Relaxed structures: amorphous Zn48Ge24W20In8 oxide

A learned potential made each cell by melting and quenching, and DFT then relaxed it at 0 K.

A cell of the glass, with its volume free (Ge9In2O63W8Zn18), relaxed in r2SCAN+rVV10:
100
Lattice="11.1259 0 0 0 11.1259 0 0 0 11.1259" pbc="T T T"
O 0.33 1.003 0.145
Zn 8.433 4.256 0.169
O 8.644 0.363 0.262
Zn 8.425 9.586 0.291
W 4.321 8.709 0.419
O 4.953 2.791 0.492
O 8.224 6.295 0.451
O 5.619 7.25 0.645
O 2.987 9.735 1.07
Zn 9.95 1.487 1.282
O 0.536 8.721 1.421
O 3.264 7.323 1.539
O 9.209 3.183 1.569
O 4.03 0.97 1.96
O 7.999 8.931 2.1
W 4.348 2.874 2.216
O 2.769 3.528 2.247
Zn 4.816 6.236 2.318
Zn 8.05 6.893 2.267
O 5.24 9.248 2.265
Ge 1.869 8.017 2.403
O 5.483 4.36 2.496
O 0.968 6.607 2.969
O 10.743 1.045 3.089
In 3.556 10.485 3.125
O 7.124 0.207 3.157
Zn 9.496 4.029 3.153
O 9.481 6.072 3.213
W 6.769 9.622 3.3
O 6.388 7.001 3.464
O 2.192 9.107 3.714
O 3.595 5.936 3.85
O 4.881 2.306 4.029
Zn 6.251 3.801 4.234
W 10.981 6.159 4.37
O 8.119 3.545 4.458
O 5.11 10.264 4.557
W 0.123 0.793 4.745
O 10.845 4.4 4.66
O 1.926 0.96 4.845
Zn 6.036 0.907 4.882
O 7.537 9.123 4.863
Ge 6.059 6.598 5.153
O 10.72 10.297 5.171
O 10.218 7.347 5.44
O 5.431 4.965 5.492
O 1.524 6.237 5.477
Zn 3.461 2.075 5.591
W 3.225 5.614 5.565
Zn 9.328 9.02 5.623
O 2.886 3.859 5.718
O 10.243 1.936 5.765
O 4.583 7.344 5.822
Ge 8.619 2.744 5.935
O 7.398 1.515 6.125
O 7.45 6.634 6.221
Zn 4.452 10.148 6.435
O 4.67 0.965 6.527
O 8.834 3.859 7.252
O 2.956 9.177 7.297
Zn 7.3 5.142 7.522
O 3.346 5.865 7.484
Zn 7.165 8.09 7.475
O 8.703 9.254 7.474
Zn 6.158 1.438 7.716
O 5.624 9.234 7.728
O 0.223 8.496 7.765
O 0.957 0.159 7.979
O 6.102 3.686 8.03
In 4.344 7.566 8.026
O 0.513 5.146 8.122
Ge 1.515 9.617 8.114
Zn 10.336 3.42 8.478
Zn 2.281 4.576 8.579
Ge 9.782 8.507 8.583
O 6.367 6.644 8.73
O 7.473 0.338 8.755
O 9.377 6.811 8.77
O 1.209 2.843 9.045
O 10.011 1.575 9.115
Zn 6.421 9.999 9.319
Ge 10.742 5.866 9.431
O 5.215 1.665 9.459
W 1.034 1.168 9.641
O 3.859 4.171 9.573
W 5.501 3.49 9.743
Ge 8.431 1.284 9.873
O 1.582 9.626 9.904
O 3.776 8.043 9.983
O 2.714 0.895 10.062
O 10.008 4.478 10.142
O 7.448 8.508 10.145
O 7.574 2.781 10.206
O 10.074 9.157 10.235
O 0.693 6.884 10.399
Ge 6.864 6.771 10.505
O 6.34 4.913 10.626
Ge 0.543 8.575 10.836
O 5.267 10.164 10.881
Zn 4.355 0.792 11.058

A cell of the glass, with its volume free (Ge9In2O63W8Zn18), relaxed in r2SCAN+rVV10:
100
Lattice="10.9818 0 0 0 10.9818 0 0 0 10.9818" pbc="T T T"
O 6.866 1.211 0.082
O 10.72 3.131 0.173
O 4.16 5.831 0.226
W 5.89 6.242 0.243
O 8.703 9.425 0.329
Zn 1.864 3.053 0.414
Zn 0.231 0.694 0.683
O 9.64 6.72 0.734
O 4.341 0.214 1.216
O 9.148 0.947 1.217
O 1.462 6.921 1.357
Ge 6.004 0.622 1.5
Zn 1.547 8.875 1.539
Zn 2.946 5.732 1.733
O 6.427 6.851 1.847
Ge 10.918 6.291 1.917
Zn 9.825 2.964 2.001
O 2.476 3.895 1.982
O 0.208 10.198 2.07
O 6.883 10.27 2.161
In 9.065 10.145 2.369
O 0.55 2.016 2.496
O 10.923 4.674 2.52
Zn 6.511 8.527 2.743
O 5.878 1.763 2.814
O 5.54 4.378 2.782
O 8.2 3.216 3.049
O 2.829 9.292 3.02
O 3.711 6.75 3.157
O 10.679 7.516 3.233
Zn 0.548 0.413 3.628
W 1.599 3.334 3.627
W 6.565 3.241 3.687
O 8.652 5.837 3.68
O 8.302 8.664 3.704
Zn 5.34 6.054 3.998
O 9.41 0.452 4.106
O 2.695 2.014 4.11
O 5.441 8.146 4.268
W 3.364 8.19 4.309
O 2.385 4.758 4.522
W 9.325 7.19 4.477
O 0.26 3.219 4.848
O 6.557 4.87 4.956
O 1.818 7.692 5.053
Zn 2.893 0.512 5.331
O 6.411 2.339 5.35
O 1.087 10.864 5.362
O 3.696 9.566 5.609
O 9.852 9.019 5.724
W 9.042 10.64 5.698
O 4.131 6.534 5.803
Zn 6.494 8.646 5.755
O 10.313 6.425 5.854
O 7.816 7.151 5.886
O 7.297 10.436 5.914
O 4.066 3.609 6.047
Zn 0.893 9.082 6.004
Zn 10.641 4.387 6.2
Ge 3.138 5.105 6.182
Ge 7.485 5.438 6.352
O 4.263 0.939 6.641
Ge 5.177 2.434 6.632
O 8.787 4.393 6.772
O 9.667 0.57 7.045
O 1.504 5.071 7.042
O 5.844 8.664 7.556
In 4.239 10.034 7.594
O 0.528 8.259 7.746
O 6.488 5.59 7.778
Zn 4.917 6.895 7.778
Zn 10.098 6.862 7.76
O 0.116 2.597 8.059
O 3.744 5.333 8.102
O 5.95 2.593 8.189
Zn 0.25 0.635 8.257
O 3.355 8.288 8.405
O 1.755 10.391 8.421
Ge 2.121 5.278 8.758
Zn 7.051 4.085 8.886
O 10.383 5.271 8.935
Zn 7.218 8.787 8.905
O 8.901 7.763 9.043
W 1.699 8.634 9.14
Zn 6.165 1.021 9.237
O 7.61 10.682 9.162
O 4.438 0.105 9.404
O 8.638 3.081 9.378
W 10.36 3.538 9.397
O 1.675 6.773 9.547
O 1.643 3.952 9.724
O 10.218 0.524 9.921
O 6.107 7.576 10.07
O 0.262 8.775 10.45
Ge 8.589 0.253 10.58
Ge 9.642 8.082 10.599
O 6.805 4.82 10.69
Ge 3.338 0.021 10.775
O 2.622 9.386 10.844
O 2.029 1.168 10.922

A cell of the glass, with its volume free (Ge9In2O63W8Zn18), relaxed in r2SCAN+rVV10:
100
Lattice="10.9486 0 0 0 10.9486 0 0 0 10.9486" pbc="T T T"
Zn 4.758 9.41 0.112
O 4.295 2.977 0.225
O 10.295 5.891 0.16
Zn 7.258 0.208 0.257
O 8.545 8.263 0.255
O 9.601 3.066 0.439
O 2.944 9.249 0.72
W 2.768 2.377 0.762
O 0.369 8.528 0.763
O 9.213 0.186 0.873
O 1.803 3.957 1.049
O 4.582 5.623 1.067
Zn 2.643 5.759 1.187
O 6.352 9.748 1.309
W 10.63 7.01 1.491
W 9.934 1.713 1.578
O 0.707 1.549 1.814
Ge 7.766 8.234 1.837
O 3.281 1.205 2.008
O 6.554 6.986 2.146
O 1.032 6.273 2.301
O 9.199 7.276 2.582
Zn 2.829 8.76 2.633
O 3.467 6.873 2.836
O 6.279 1.179 2.887
O 9.049 2.022 3.046
W 5.149 6.167 3.043
O 10.634 4.2 3.233
O 7.807 9.389 3.176
O 4.367 9.936 3.323
W 6.135 10.424 3.307
O 5.255 4.431 3.416
O 1.121 8.852 3.406
Zn 3.387 0.758 3.824
Zn 6.258 2.816 4.262
O 2.325 3.853 4.312
O 9.987 10.625 4.482
O 5.332 6.994 4.606
Ge 0.66 9.95 4.633
W 0.528 4.181 4.728
O 1.796 0.358 4.793
O 4.432 2.07 4.837
Zn 9.355 1.445 4.899
O 6.563 10.369 5.017
O 7.139 4.996 5.19
Zn 8.47 9.52 5.233
O 7.656 2.128 5.358
O 0.523 5.81 5.405
O 8.154 7.629 5.426
Ge 3.491 3.313 5.592
O 10.612 2.891 5.718
O 0.649 9.113 6.208
O 4.552 4.513 6.298
Zn 4.45 6.961 6.33
O 3.792 8.847 6.337
W 7.709 6.195 6.359
Zn 1.153 7.31 6.47
Zn 1.949 0.93 6.608
Zn 8.136 3.334 6.659
O 9.164 5.094 6.695
O 2.274 2.896 6.773
O 8.947 10.261 7.017
O 2.823 6.448 7.229
O 3.695 0.426 7.332
O 6.028 6.301 7.311
O 6.37 0.867 7.732
Zn 10.859 10.099 7.721
O 0.53 0.955 7.805
W 4.223 9.736 7.814
Zn 10.618 2.591 7.916
Ge 5.321 4.543 7.916
Ge 8.017 0.368 8.036
O 5.921 9.149 7.985
O 6.963 3.979 8.067
O 8.412 7.025 8.139
O 8.77 1.943 8.263
O 0.563 6.877 8.326
Zn 9.924 5.872 8.444
O 4.605 2.838 8.492
Zn 2.644 2.778 8.694
Ge 2.099 6.09 8.793
O 3.062 8.976 9
O 10.03 4.049 9.058
Ge 5.524 1.483 9.173
O 4.491 5.397 9.243
O 1.796 4.44 9.257
In 7.332 8.243 9.298
O 0.492 9.572 9.523
O 8.091 10.292 9.545
In 8.083 3.546 9.837
O 4.792 10.939 9.765
O 2.106 1.651 10.199
O 6.792 1.893 10.375
O 2.232 6.926 10.41
O 5.672 7.701 10.428
Ge 1.821 8.734 10.386
Zn 0.312 4.205 10.623
O 7.134 5.246 10.598
Ge 5.547 5.924 10.603
Zn 9.866 9.695 10.618
